Relaxed structures: amorphous SiO2/HfO2 with an oxide layer of 75% Ac and 25% Be

Each slab has the added oxide between SiO2 below and HfO2 above. Learned potentials melted, quenched and relaxed it. DFT then relaxed only its middle, for up to 12 steps.

A slab (Ac6Be2Hf24O107Si24), relaxed in r2SCAN:
163
Lattice="10.5 0 0 0 10.5 0 0 0 29" pbc="T T F"
O 6.786 10.088 5.22
O 1.712 0.873 5.348
O 9.535 0.22 5.425
O 4.285 0.281 5.413
O 4.627 8.132 5.479
O 4.343 5.45 5.727
O 7.779 2.079 5.779
O 3.583 2.873 5.772
O 2.183 6.984 5.795
Si 5.308 9.598 5.831
Si 8.001 0.454 5.958
Si 3.167 1.306 5.981
O 9.868 6.897 6.104
Si 0.483 0.132 6.16
Si 3.774 6.914 6.191
O 8.024 4.979 6.371
O 0.832 9.074 6.434
Si 4.42 4.039 6.555
Si 0.841 7.464 6.583
Si 7.532 3.424 6.703
O 5.934 3.531 6.762
Si 8.569 6.41 6.994
O 7.524 7.674 7.236
O 5.565 9.463 7.428
O 7.997 10.326 7.487
O 0.487 0.898 7.607
O 3.092 1.121 7.586
O 3.866 6.94 7.836
Si 7.041 9.083 7.989
O 8.294 2.97 8.055
O 3.903 4.361 8.069
O 1.005 6.893 8.107
O 9.058 6.115 8.504
Si 1.804 0.98 8.552
Si 3.947 5.738 8.942
Si 10.355 6.633 9.302
O 1.861 2.286 9.48
Si 8.624 2.566 9.541
O 6.953 9.332 9.543
O 1.914 10.196 9.603
O 10.061 2.057 9.855
O 5.333 6.073 9.886
O 2.761 5.617 10.03
O 7.534 1.488 10.087
O 9.913 7.998 10.064
O 8.316 3.946 10.358
O 10.477 5.494 10.486
Si 7.27 10.488 10.627
Si 0.883 2.451 10.849
O 7.52 7.344 10.939
Si 5.938 7.028 11.151
Si 8.889 8.158 11.338
O 4.962 8.32 11.306
Si 1.879 10.186 11.256
O 5.917 0.262 11.437
Si 9.432 4.594 11.433
O 8.506 9.792 11.436
O 2.062 3.419 11.538
Si 2.604 4.91 11.505
O 1.02 1.025 11.682
Ac 6.25 3.798 11.827
O 3.399 10.386 11.849
O 10.277 3.304 11.932
O 1.2 9.021 12.099
Si 4.842 9.74 12.114
O 4.055 4.714 12.181
O 8.494 5.152 12.562
O 1.876 5.885 12.568
O 5.893 6.267 12.573
O 9.518 7.772 12.752
Ac 10.016 0.054 13.744
Hf 0.895 7.412 13.665
O 5.214 9.669 13.675
O 7.473 0.594 13.832
Hf 4.016 6.196 13.759
O 6.786 3.183 13.857
O 2.91 7.783 14.119
Be 6.756 9.754 14.184
O 1.556 1.186 14.548
Ac 0.94 3.552 14.526
Si 7.627 2.021 14.589
O 9.226 2.296 14.611
O 7.554 8.632 14.718
O 0.089 6.092 14.88
Ac 7.817 6.389 14.942
O 3.208 4.836 14.987
O 0.733 8.901 15.069
O 5.246 6.467 15.219
Ac 3.123 10.056 15.273
O 6.942 1.844 16.058
O 6.166 4.357 16.422
Hf 4.36 5.19 16.654
O 1.145 3.055 16.91
Si 6.931 3.115 17.069
O 4.459 9.447 17.421
O 8.455 3.47 17.456
O 7.714 7.121 17.541
Ac 0.93 8.016 17.5
O 2.582 6.15 17.641
O 2.04 10.341 17.625
O 3.528 3.631 17.851
O 5.049 6.608 17.901
Hf 1.051 1.509 18.229
Hf 6.061 8.367 18.154
O 6.996 10.23 18.245
Hf 1.34 4.588 18.274
O 10.333 5.891 18.312
O 6.204 2.643 18.444
O 9.799 0.731 18.468
Be 6.333 1.056 18.951
O 9.819 8.421 19.131
Hf 8.664 6.646 19.233
O 0.176 3.178 19.282
Hf 3.529 9.976 19.266
Hf 8.716 3.057 19.408
Hf 3.773 6.531 19.517
Hf 8.59 9.979 19.458
O 4.888 0.987 19.561
Hf 4.348 3.096 19.577
O 2.312 8.255 19.723
O 4.833 8.371 19.742
O 2.286 1.31 19.811
O 7.925 4.827 19.875
O 4.953 4.894 19.916
O 7.419 8.229 19.899
O 7.646 1.351 19.982
O 2.305 4.896 19.964
O 3.499 3.063 21.567
O 8.75 3.059 21.563
O 3.5 6.561 21.565
O 8.749 6.558 21.564
O 3.499 10.06 21.566
O 8.749 10.057 21.564
O 0.971 3.059 21.762
O 6.222 3.058 21.761
O 0.972 6.561 21.76
O 6.22 6.558 21.759
O 0.971 10.061 21.761
O 6.22 10.059 21.759
Hf 2.083 1.31 22.05
Hf 7.334 1.308 22.046
Hf 2.084 4.812 22.05
Hf 7.335 4.808 22.046
Hf 2.085 8.311 22.049
Hf 7.334 8.309 22.046
Hf 9.997 3.058 23.149
Hf 4.747 6.558 23.149
Hf 9.996 6.558 23.149
Hf 4.749 3.059 23.151
Hf 4.748 10.058 23.15
Hf 9.998 10.057 23.15
O 3.45 1.312 23.524
O 8.699 1.311 23.521
O 3.45 4.815 23.525
O 8.7 4.81 23.522
O 3.451 8.311 23.525
O 8.7 8.309 23.521
O 0.642 1.308 23.573
O 5.892 1.308 23.572
O 0.641 4.809 23.572
O 5.892 4.808 23.571
O 0.642 8.309 23.573
O 5.893 8.308 23.569

A slab (Ac6Be2Hf24O107Si24), relaxed in r2SCAN:
163
Lattice="10.5 0 0 0 10.5 0 0 0 29" pbc="T T F"
O 10.209 9.089 5.166
O 5.078 9.391 5.231
O 7.659 10.104 5.156
O 9.969 1.146 5.253
O 5.818 1.536 5.271
O 4.571 6.675 5.347
O 2.568 8.235 5.366
O 1.618 2.688 5.516
Si 6.171 0 5.732
O 4.926 4.071 5.718
Si 9.177 10.267 5.686
O 2.42 5.132 5.758
Si 4.148 8.184 5.82
O 7.561 3.459 5.905
Si 1.2 8.951 5.88
O 1.77 10.483 5.892
Si 0.911 1.338 6.022
Si 6.017 2.934 6.11
Si 4.015 5.354 6.135
Si 1.333 4.062 6.351
O 10.188 4.301 6.358
Si 8.727 3.839 6.995
O 0.701 8.116 7.184
O 9.097 10.41 7.326
O 6.209 0.022 7.362
O 4.386 8.223 7.443
O 0.667 1.459 7.622
O 5.759 2.565 7.681
O 4.184 5.686 7.744
O 1.819 3.884 7.872
O 8.077 5.046 7.856
O 8.884 2.545 7.968
Si 9.695 1.157 8.212
Si 5.887 1.155 8.472
Si 4.749 7.035 8.503
O 6.361 6.863 8.713
Si 0.97 7.788 8.719
O 8.937 7.482 8.812
Si 7.892 6.267 8.887
O 1.312 6.25 8.985
O 4.676 0.493 9.341
Si 1.541 4.631 9.261
O 7.079 1.293 9.609
O 9.942 1.191 9.843
O 0.171 3.922 9.844
O 0.672 8.826 9.821
O 4.063 7.247 9.952
O 2.791 4.332 10.21
O 8.074 5.554 10.315
Ac 8.676 9.266 10.471
Si 0.068 2.532 10.725
O 5.702 8.936 10.949
Si 4.709 10.369 10.895
Si 6.849 1.841 11.196
O 1.571 2.238 11.218
O 6.763 3.447 11.283
Si 4.991 7.441 11.316
O 5.863 6.073 11.454
Si 7.18 5.057 11.578
O 3.354 10.112 11.618
O 5.559 1.022 11.694
Si 2.482 3.583 11.655
O 8.077 1.031 11.941
O 9.707 2.816 12.044
O 3.709 2.954 12.44
O 8.638 8.124 12.432
O 1.742 4.699 12.54
O 4.218 7.561 12.736
O 8.028 5.255 12.871
Si 8.956 1.803 13.144
Ac 10.273 6.101 13.269
Ac 2.993 0.775 13.806
Si 7.897 8.327 13.894
O 10.024 0.988 14.024
O 7.387 9.854 14.002
O 7.933 2.583 14.084
O 6.488 7.473 14.07
Si 4.914 7.853 14.221
Ac 3.753 4.326 14.454
O 4.738 9.4 14.659
O 9.721 4.571 14.817
O 4.994 1.577 14.971
Be 8.775 3.406 15.047
O 8.937 7.715 14.969
O 1.842 2.982 15.098
O 4.253 6.809 15.256
Hf 6.241 0.174 15.425
O 1.654 5.811 15.381
O 1.513 10.429 15.522
Hf 10.261 0.867 16.14
Hf 0.645 4.193 16.195
O 8.352 0.2 16.321
O 9.331 2.778 16.361
Be 1.611 9.495 16.73
O 3.815 4.445 16.814
Hf 2.992 6.535 16.892
O 2.604 8.455 17.244
O 6.123 9.698 17.272
Ac 8.179 7.295 17.355
O 0.309 9.774 17.534
O 1.112 2.455 17.634
O 9.668 5.1 17.55
O 6.996 5.227 17.834
O 6.749 2.17 17.871
O 1.707 5.241 17.919
Hf 8.303 3.627 18.221
Hf 7.68 0.262 18.275
Hf 2.964 3.381 18.258
O 4.368 6.704 18.399
O 3.876 1.593 18.571
O 9.163 1.591 18.652
O 9.711 7.131 19.111
O 8.734 9.36 19.088
Ac 4.545 9.011 19.196
Hf 0.312 5.525 19.392
Hf 5.726 5.561 19.38
Hf 0.183 8.937 19.445
Hf 0.358 2.073 19.522
Hf 5.516 2.225 19.484
O 4.375 3.982 19.53
O 9.626 3.841 19.721
O 6.38 0.365 19.888
O 1.659 3.675 19.944
O 6.903 3.781 19.943
O 6.54 7.314 19.864
O 1.235 0.26 19.951
O 1.524 7.378 19.953
O 0.243 2.054 21.59
O 5.493 2.056 21.594
O 0.248 5.557 21.592
O 5.496 5.554 21.593
O 0.245 9.058 21.593
O 5.496 9.057 21.594
O 2.771 2.056 21.792
O 8.022 2.055 21.789
O 2.775 5.554 21.79
O 8.024 5.555 21.787
O 2.774 9.056 21.79
O 8.023 9.055 21.796
Hf 1.66 0.304 22.075
Hf 6.911 0.305 22.079
Hf 1.661 3.805 22.076
Hf 6.91 3.805 22.076
Hf 1.662 7.305 22.076
Hf 6.912 7.305 22.078
Hf 4.246 2.055 23.181
Hf 9.497 2.054 23.177
Hf 4.248 5.553 23.18
Hf 9.497 5.554 23.177
Hf 4.248 9.055 23.179
Hf 9.5 9.054 23.181
O 0.296 0.306 23.549
O 0.293 3.804 23.547
O 5.543 3.804 23.55
O 0.295 7.306 23.548
O 3.103 0.305 23.603
O 5.544 0.307 23.552
O 8.354 0.307 23.605
O 3.101 3.805 23.605
O 8.352 3.805 23.6
O 3.104 7.306 23.602
O 5.545 7.303 23.55
O 8.354 7.302 23.604

A slab (Ac6Be2Hf24O107Si24), relaxed in r2SCAN:
163
Lattice="10.5 0 0 0 10.5 0 0 0 30" pbc="T T F"
O 7.376 3.233 5.231
O 6.539 0.26 5.64
Si 7.037 1.801 6.017
O 9.09 5.178 6.132
O 6.461 5.6 6.186
Si 7.638 4.477 6.272
O 8.537 1.467 6.544
O 4.227 7.091 6.645
O 10.352 9.984 6.601
O 6.605 8.215 6.704
O 0.634 2.072 6.825
O 5.668 2.308 6.756
O 10.481 7.232 6.86
Si 6.073 9.755 6.856
Si 5.798 6.813 7.015
O 4.453 9.65 6.993
Si 9.944 0.983 7.131
O 2.06 8.692 7.126
O 3.15 3.108 7.222
O 0.946 4.693 7.233
Si 10.15 5.696 7.257
Si 0.469 8.68 7.377
Si 3.575 8.362 7.463
Si 1.544 3.213 7.562
O 7.687 3.846 7.77
Si 4.573 2.698 7.882
O 6.627 10.364 8.272
O 5.784 6.479 8.622
O 9.738 0.863 8.731
O 4.537 1.378 8.838
O 5.279 3.87 8.797
O 9.519 5.755 8.75
O 0.088 8.867 8.959
O 3.736 7.984 9.052
O 1.504 2.949 9.15
Si 6.876 3.673 9.155
Si 5.978 0.838 9.403
O 7.019 2.11 9.6
Si 0.072 10.317 9.694
Si 4.897 7.166 9.813
O 1.521 0.464 9.983
Si 8.863 5.629 10.217
O 7.719 4.435 10.298
Si 1.518 2.055 10.489
O 5.893 8.194 10.571
O 8.048 6.919 10.679
O 4.252 6.117 10.846
O 5.924 0.336 10.934
O 9.777 10.078 11.071
O 2.903 2.431 11.196
O 9.978 5.341 11.311
O 0.218 2.304 11.356
Si 7.067 7.778 11.617
O 1.851 5.93 11.998
Ac 8.61 1.88 12.119
Si 3.438 5.813 12.239
O 8.03 8.847 12.333
O 10.475 7.769 12.4
Si 9.639 9.16 12.438
Si 0.317 6.156 12.459
Si 5.54 0.411 12.557
Si 3.413 2.743 12.704
O 3.867 4.335 12.735
O 4.73 1.782 12.823
O 4.761 9.498 12.825
O 6.26 7.206 12.902
O 3.761 7.003 13.311
O 6.881 0.572 13.428
Si 4.982 8.041 13.548
O 9.817 10.168 13.655
O 2.354 2.392 13.816
O 10.42 5.506 13.859
O 9.046 2.991 14.093
Be 10.088 4.067 14.376
O 5.262 8.396 15.074
Ac 7.956 9.84 15.505
Ac 1.227 1.771 15.748
O 0.324 3.952 15.762
Be 10.323 5.436 15.935
O 8.754 5.349 16.163
Ac 7.851 3.166 16.406
O 5.518 3.132 16.785
O 0.567 6.489 16.799
O 3.009 7.745 16.825
O 9.858 8.872 16.753
O 9.458 1.219 16.895
O 6.419 0.521 16.981
Hf 5.035 8.121 17.047
O 7.02 8.198 17.03
O 2.836 3.172 17.063
Hf 1.189 8.536 17.349
O 2.185 10.384 17.273
O 5.143 6.23 17.622
Si 4.272 2.897 17.69
Ac 2.555 5.594 17.898
Ac 8.722 6.843 17.902
O 4.182 1.534 18.676
Hf 9.514 0.828 18.839
O 7.788 2.042 18.788
O 4.739 9.36 18.791
Hf 6.214 0.549 18.865
O 0.927 1.934 18.943
O 4.371 3.976 19.005
O 7.521 4.686 19.058
O 1.334 7.439 19.084
O 7.964 9.931 19.148
Hf 2.358 0.463 19.199
O 0.554 9.834 19.151
Hf 5.724 5.61 19.471
O 3.981 6.622 20.077
O 6.504 7.356 20.061
O 9.38 7.387 20.338
O 6.015 1.944 20.549
Hf 7.808 3.232 20.498
O 9.48 1.907 20.608
Hf 0.571 8.411 20.645
Hf 4.473 8.421 20.591
Hf 7.879 8.691 20.742
Hf 4.224 2.878 20.758
Hf 0.755 3.031 20.769
O 2.634 9.433 20.843
O 2.598 1.679 20.876
O 2.437 4.244 21.061
O 9.67 4.326 21.102
O 5.944 4.426 21.172
O 6.052 9.681 21.167
O 9.604 9.738 21.251
O 0.81 3.2 22.796
O 4.304 3.201 22.795
O 7.807 3.205 22.79
O 0.805 8.451 22.793
O 4.313 8.452 22.791
O 7.804 8.453 22.793
O 0.806 0.476 22.993
O 4.31 0.476 22.986
O 7.808 0.481 22.977
O 0.81 5.726 22.988
O 4.308 5.728 22.984
O 7.807 5.729 22.985
Hf 2.558 4.611 23.28
Hf 6.056 4.613 23.275
Hf 9.557 4.614 23.276
Hf 2.557 9.864 23.276
Hf 6.06 9.861 23.275
Hf 9.555 9.863 23.276
Hf 0.807 1.949 24.38
Hf 4.309 1.946 24.377
Hf 7.807 1.947 24.372
Hf 0.808 7.197 24.376
Hf 4.309 7.197 24.375
Hf 7.806 7.198 24.377
O 6.056 3.238 24.746
O 9.556 3.241 24.747
O 2.558 8.49 24.744
O 9.552 8.491 24.748
O 2.559 0.798 24.803
O 6.062 0.796 24.8
O 9.553 0.799 24.803
O 2.557 3.239 24.754
O 2.559 6.05 24.803
O 6.056 6.047 24.802
O 9.557 6.049 24.802
O 6.057 8.49 24.751

A slab (Ac6Be2Hf24O107Si24), relaxed in r2SCAN:
163
Lattice="10.5 0 0 0 10.5 0 0 0 29" pbc="T T F"
O 6.931 1.698 5.056
O 6.355 4.455 5.286
O 7.755 9.486 5.28
O 8.863 3.273 5.405
O 6.727 7.056 5.555
O 9.401 7.14 5.643
Si 7.271 3.165 5.7
Si 6.895 0.259 5.858
O 0.881 2.665 5.893
Si 8.002 7.991 5.942
O 5.298 10.439 5.86
O 4.234 6.1 5.97
Si 5.842 5.8 6.101
O 1.516 6.285 6.109
O 3.029 1.208 6.478
Si 10.006 3.238 6.542
O 3.01 3.944 6.5
Si 10.464 6.344 6.649
Si 2.876 5.554 6.694
Si 2.219 2.569 6.812
O 10.113 4.796 6.988
Si 4.367 0.51 7.063
O 7.133 3.147 7.313
O 7.339 0.576 7.416
O 8.03 8.326 7.527
O 6.109 5.636 7.688
O 9.803 2.257 7.861
O 5.075 1.674 7.966
O 4.183 9.731 8.025
O 10.271 7.116 8.073
Si 6.678 1.872 8.183
O 2.779 5.827 8.294
O 1.797 2.549 8.392
Si 8.895 7.682 8.731
Si 0.33 2.486 9.114
Si 6.136 6.429 9.086
O 5.541 7.917 9.084
O 7.753 6.614 9.417
Si 4.816 9.291 9.427
O 7.416 1.84 9.603
Si 3.262 5.726 9.845
O 10.34 3.75 9.888
O 4.912 5.692 9.971
O 9.276 8.653 10.005
O 5.924 10.302 9.986
O 0.498 1.233 10.139
O 2.297 6.871 10.562
O 3.695 9.245 10.57
Si 6.901 0.794 10.748
Be 9.497 4.528 10.829
O 2.573 4.573 10.878
O 7.985 4.273 11.242
O 10.408 5.637 11.499
Si 1.495 5.755 11.493
Si 9.219 9.291 11.522
O 8.028 10.432 11.511
O 6.13 1.915 11.646
Si 0.868 0.97 11.676
O 2.467 0.631 11.959
O 0.049 10.114 12.023
Si 6.959 3.3 12.063
Si 3.448 9.798 12.061
O 0.587 2.288 12.609
O 5.829 4.246 12.707
O 9.052 8.187 12.705
O 2.694 8.629 12.858
O 4.795 10.116 12.876
O 1.963 6.041 13.057
O 7.956 2.734 13.208
Ac 3.781 2.968 13.491
Ac 7.788 5.764 13.551
Si 2.237 7.463 13.823
Be 9.827 7.921 14.049
Si 0.116 2.909 14.096
O 9.914 4.364 14.201
O 0.845 7.951 14.512
O 5.661 1.912 14.696
O 9.806 1.658 14.8
Hf 5.116 10.462 14.85
Hf 7.698 1.806 14.915
O 5.956 6.611 14.883
O 3.327 0.827 14.973
O 1.492 3.058 14.971
O 3.251 7.066 15.014
O 9.046 7.132 15.104
O 4.152 4.579 15.228
O 7.223 10.361 15.244
Si 4.567 6.129 15.534
Ac 0.559 5.704 16.011
Ac 1.24 0.613 16.053
O 7.724 3.278 16.172
O 4.911 9.192 16.366
Ac 7.748 8.537 16.915
O 4.524 6.246 17.153
Ac 4.308 3.435 17.555
O 9.95 9.777 17.576
O 1.953 4.546 17.779
O 6.187 1.741 17.913
O 9.86 7.06 17.871
O 2.236 7.181 17.949
O 2.349 9.696 17.861
O 2.201 1.871 17.976
O 9.657 1.885 18.005
Hf 4.101 8.295 17.957
Hf 7.819 3.061 18.12
O 9.465 4.417 18.223
O 6.045 7.792 18.422
O 6.615 4.558 18.528
Hf 0.756 8.517 18.481
Hf 0.664 3.224 18.653
O 7.71 10.016 19.179
O 4.414 9.925 19.264
Hf 9.463 0.479 19.481
Hf 2.605 0.568 19.529
O 4.148 4.754 19.529
Hf 2.472 5.793 19.521
Hf 5.843 6.124 19.508
Hf 6.019 0.626 19.561
Hf 9.589 5.949 19.571
O 0.723 9.921 19.896
O 4.212 1.835 19.995
O 7.825 1.986 20.003
O 0.76 4.661 20.04
O 7.796 6.73 20.03
O 4.04 7.242 19.96
O 0.772 1.884 20.103
O 0.691 7.202 20.071
O 2.482 0.733 21.683
O 5.985 0.733 21.683
O 9.48 0.727 21.68
O 2.477 5.981 21.681
O 5.983 5.984 21.678
O 9.486 5.977 21.679
O 2.483 3.258 21.872
O 5.982 3.259 21.869
O 9.482 3.253 21.875
O 2.483 8.508 21.872
O 5.982 8.51 21.87
O 9.484 8.504 21.872
Hf 0.733 2.139 22.164
Hf 4.232 2.142 22.164
Hf 7.731 2.14 22.165
Hf 0.732 7.388 22.165
Hf 4.231 7.394 22.162
Hf 7.731 7.391 22.16
Hf 2.482 4.726 23.263
Hf 5.982 4.726 23.26
Hf 9.482 4.725 23.264
Hf 2.483 9.975 23.265
Hf 5.983 9.976 23.263
Hf 9.482 9.973 23.263
O 0.73 0.765 23.635
O 4.233 0.767 23.635
O 7.733 0.767 23.639
O 0.73 6.015 23.64
O 4.231 6.017 23.631
O 7.732 6.018 23.631
O 0.734 3.574 23.69
O 4.233 3.576 23.689
O 7.729 3.577 23.69
O 0.733 8.824 23.691
O 4.233 8.825 23.691
O 7.731 8.825 23.687

A slab (Ac6Be2Hf24O107Si24), relaxed in r2SCAN:
163
Lattice="10.5 0 0 0 10.5 0 0 0 29" pbc="T T F"
O 0.493 5.216 5.01
O 2.573 7.153 5.198
O 10.473 7.84 5.453
O 10.097 2.412 5.614
Si 1.056 6.641 5.636
O 5.292 7.533 5.718
O 3.752 9.564 5.75
O 7.954 8.522 5.863
Si 0.107 3.94 6.002
O 7.368 5.939 6.078
Si 3.743 7.962 6.05
O 5.491 1.182 6.217
Si 6.806 7.455 6.333
O 10.063 10.273 6.34
Si 9.496 8.738 6.405
O 2.925 1.389 6.489
Si 4.159 0.345 6.642
Si 9.605 1.288 6.722
O 1.523 3.655 6.706
O 8.011 1.134 6.75
O 6.892 3.44 6.87
O 9.396 4.462 6.94
Si 6.64 1.864 7.148
Si 7.82 4.749 7.103
O 1.114 6.364 7.228
Si 2.595 2.684 7.38
O 3.295 7.754 7.615
O 3.906 3.559 7.699
O 6.683 7.696 7.945
O 9.544 8.254 7.967
O 10.08 1.79 8.216
O 5.128 5.672 8.167
O 4.412 10.347 8.179
Si 2.109 6.927 8.36
O 7.615 5.301 8.622
O 6.284 1.548 8.713
O 2.072 2.208 8.816
Si 4.027 4.717 8.82
Si 6.416 6.373 8.83
O 2.733 5.63 9.131
Si 5.387 0.372 9.384
Si 0.527 2.38 9.374
O 1.329 7.895 9.352
Si 10.207 8.039 9.42
O 0.068 3.919 9.624
O 9.569 6.623 9.853
O 4.52 3.944 10.146
O 6.465 9.905 10.131
O 6.186 6.604 10.422
O 10.017 9.332 10.356
Si 9.957 5.177 10.51
O 4.402 0.871 10.602
O 0.382 1.445 10.691
Si 10.114 0.126 11.342
O 0.795 5.686 11.319
O 8.743 4.676 11.406
O 8.543 0.597 11.477
Si 7.257 10.096 11.566
Si 4.207 3.927 11.71
Si 5.583 6.679 11.926
O 2.621 3.777 12.031
Si 4.74 1.037 12.174
O 4.581 7.88 12.157
O 7.73 8.728 12.179
O 4.764 5.292 12.339
O 6.176 0.388 12.537
O 4.94 2.671 12.462
Si 1.464 4.893 12.519
O 0.387 10.388 12.725
Be 8.026 7.522 12.978
O 6.744 6.559 13.128
O 0.38 3.937 13.2
O 3.65 0.587 13.274
O 2.198 5.944 13.497
Ac 8.48 4.412 13.649
O 9.208 6.918 13.752
Ac 1.328 1.812 13.869
Ac 3.273 8.496 13.95
Be 3.224 5.202 14.384
O 6.16 4.409 14.856
O 5.501 8.357 15.023
O 3.033 3.876 15.089
Hf 5.88 6.373 15.217
Ac 4.979 2.362 15.345
O 9.885 2.61 15.308
O 3.875 6.299 15.251
Hf 9.81 7.312 15.591
O 10.352 5.178 15.829
O 1.351 8.143 15.844
O 9.035 8.96 16.002
O 2.51 1.321 16.064
O 7.18 1.577 16.169
O 7.787 6.374 16.163
Si 9.982 3.714 16.421
Ac 6.906 9.137 16.891
Ac 2.169 5.601 16.977
O 8.703 3.88 17.449
O 5.537 6.655 17.471
O 0.671 3.394 17.586
O 0.275 0.202 17.725
O 5.392 0.61 17.673
O 0.108 7.121 17.733
Hf 1.828 1.554 17.834
Hf 1.309 8.845 17.774
O 6.003 3.698 17.887
Hf 7.116 1.86 18.049
Hf 7.26 5.531 18.028
O 2.878 7.688 18.287
O 7.907 7.421 18.642
O 2.664 10.291 18.576
O 7.948 10.489 18.619
O 3.399 2.287 18.869
O 3.466 5.221 18.994
Hf 4.543 7.042 19.213
Hf 4.45 0.295 19.336
Hf 9.675 0.361 19.415
O 8.642 2.181 19.448
Hf 4.685 3.73 19.42
Hf 9.935 3.719 19.381
Hf 9.64 6.995 19.465
O 8.557 5.207 19.57
O 0.194 8.911 19.723
O 5.294 8.938 19.657
O 0.632 1.923 19.841
O 5.786 1.901 19.904
O 0.557 5.414 19.871
O 5.885 5.492 19.859
O 4.596 0.185 21.512
O 9.847 0.182 21.508
O 4.596 3.689 21.515
O 9.848 3.684 21.505
O 4.596 7.185 21.515
O 9.845 7.183 21.505
O 1.876 0.182 21.712
O 7.126 0.181 21.699
O 1.878 3.68 21.709
O 7.127 3.682 21.7
O 1.877 7.184 21.71
O 7.123 7.179 21.707
Hf 0.764 1.931 21.994
Hf 6.011 1.931 21.99
Hf 0.764 5.432 21.99
Hf 6.009 5.429 21.998
Hf 0.763 8.931 21.993
Hf 6.011 8.932 21.992
Hf 3.35 0.182 23.1
Hf 8.597 0.179 23.091
Hf 3.349 3.681 23.101
Hf 8.599 3.679 23.09
Hf 3.349 7.182 23.102
Hf 8.6 7.178 23.091
O 2.204 1.932 23.526
O 4.646 1.935 23.467
O 7.453 1.929 23.514
O 9.895 1.934 23.465
O 2.203 5.432 23.521
O 4.646 5.432 23.477
O 7.454 5.427 23.519
O 9.895 5.429 23.462
O 2.205 8.932 23.525
O 4.648 8.934 23.471
O 7.455 8.932 23.514
O 9.896 8.928 23.465

A slab (Ac6Be2Hf24O107Si24), relaxed in r2SCAN:
163
Lattice="10.5 0 0 0 10.5 0 0 0 29" pbc="T T F"
O 1.396 0.926 5.074
O 4.021 1.155 5.115
O 2.792 8.955 5.121
O 6.609 2.054 5.269
O 0.823 3.657 5.379
Si 2.76 0.124 5.534
O 9.337 1.757 5.521
O 4.731 3.863 5.644
O 4.261 6.503 5.571
Si 0.438 2.083 5.764
Si 5.057 2.26 5.802
O 1.676 6.366 5.968
Si 2.963 7.455 5.951
O 9.622 5.495 6.18
Si 7.914 2.068 6.274
Si 0.707 5.04 6.318
Si 5.08 5.308 6.369
O 6.716 5.609 6.382
O 8.079 3.522 6.978
Si 8.201 5.135 6.951
O 2.84 0.066 7.153
O 0.707 1.94 7.346
O 5.08 1.998 7.415
O 3.342 8.028 7.428
O 7.493 1.018 7.465
O 5.368 9.921 7.728
O 1.086 4.467 7.83
O 4.499 5.243 7.898
Si 3.788 9.513 7.921
Si 6.01 0.874 8.144
O 8.447 5.785 8.408
Si 0.792 3.009 8.549
O 2.115 2.539 9.349
O 10.258 7.532 9.366
Si 4.7 5.613 9.535
O 3.636 9.386 9.531
O 10.065 3.004 9.613
O 6.013 1.134 9.674
Si 8.933 6.624 9.68
O 5.172 7.211 9.733
O 5.703 4.428 10.172
O 7.804 7.692 10.211
O 3.373 5.592 10.507
O 1.086 9.515 10.528
Si 4.538 8.512 10.554
Si 0.411 8.075 10.755
Si 2.469 2.431 10.914
O 9.465 5.678 10.882
Si 6.395 0.523 11.094
O 3.952 2.846 11.113
O 7.827 10.276 11.135
Si 10.267 2.732 11.212
O 5.394 9.72 11.348
Si 5.403 3.37 11.425
O 1.38 7.006 11.426
O 2.435 0.939 11.519
O 10.31 1.141 11.524
Si 8.069 8.661 11.499
Si 1.071 0.104 11.722
O 1.268 3.266 11.674
Si 2.851 6.462 11.838
O 3.79 7.857 11.833
O 9.68 8.468 11.791
O 6.273 1.976 11.879
O 9.218 3.481 12.161
O 7.392 5.499 12.227
Si 8.978 5.136 12.348
O 5.233 4.197 12.797
O 7.388 8.392 12.899
O 1.067 9.972 13.194
O 2.914 5.836 13.285
Si 6.446 5.036 13.459
O 9.655 5.561 13.725
Ac 5.235 8.929 14.281
O 7.351 4.089 14.363
O 5.903 6.262 14.365
Ac 9.251 9.445 14.447
Be 1.925 10.427 14.385
O 9.266 1.268 14.776
Ac 0.154 3.175 14.783
O 1.807 1.319 15.05
O 4.855 1.003 15.152
O 2.926 9.593 15.182
O 7.096 9.898 15.203
Ac 7.08 1.929 15.562
Ac 3.742 5.532 15.624
Ac 7.913 5.955 16.023
Hf 3.342 0.815 16.233
O 1.968 3.942 16.32
O 5.449 4.01 16.43
O 8.959 3.791 16.458
O 9.311 8.096 16.509
O 4.914 7.82 16.564
O 3.636 2.274 17.896
O 3.889 10.172 17.966
O 0.206 2.272 18.066
O 7.168 2.38 18.113
O 7.209 7.573 18.143
Hf 5.511 8.83 18.143
O 7.204 10.142 18.08
O 0.176 4.888 18.247
O 3.64 4.979 18.217
Hf 1.885 3.555 18.278
O 7.253 4.925 18.26
Hf 8.859 8.866 18.28
Hf 5.431 3.64 18.365
O 0.318 9.688 18.443
Hf 8.992 3.518 18.451
Be 1.5 8.954 19.183
O 1.852 7.416 19.335
Hf 3.733 0.909 19.64
O 5.153 7.418 19.555
O 9.16 7.353 19.608
Hf 0.217 0.91 19.657
Hf 7.162 0.951 19.682
Hf 7.175 6.256 19.698
O 1.981 2.03 19.817
O 5.37 2.116 19.833
Hf 0.219 6.117 19.758
Hf 3.59 6.211 19.761
O 8.968 2.04 19.891
O 5.442 4.928 20.123
O 5.467 10.072 20.12
O 8.866 10.068 20.135
O 1.941 4.855 20.168
O 8.929 4.864 20.175
O 2.043 9.996 20.18
O 0.192 0.739 21.81
O 3.701 0.739 21.812
O 7.191 0.739 21.813
O 0.196 5.99 21.81
O 3.699 5.988 21.811
O 7.193 5.989 21.811
O 0.196 3.459 21.999
O 3.698 3.458 22.001
O 7.2 3.459 22.003
O 0.192 8.71 22.013
O 3.695 8.709 22.01
O 7.19 8.708 22.012
Hf 1.947 4.573 22.288
Hf 5.448 4.576 22.288
Hf 8.947 4.574 22.289
Hf 1.943 9.821 22.294
Hf 5.443 9.826 22.299
Hf 8.94 9.822 22.296
Hf 0.194 1.986 23.393
Hf 3.696 1.987 23.395
Hf 7.196 1.988 23.397
Hf 0.192 7.233 23.399
Hf 3.694 7.234 23.399
Hf 7.19 7.233 23.4
O 1.944 0.687 23.766
O 5.444 0.691 23.776
O 8.941 0.688 23.769
O 1.944 3.129 23.813
O 5.446 3.133 23.814
O 8.948 3.131 23.819
O 1.943 5.934 23.766
O 5.445 5.936 23.77
O 8.944 5.936 23.768
O 1.943 8.377 23.822
O 5.441 8.38 23.828
O 8.939 8.377 23.824
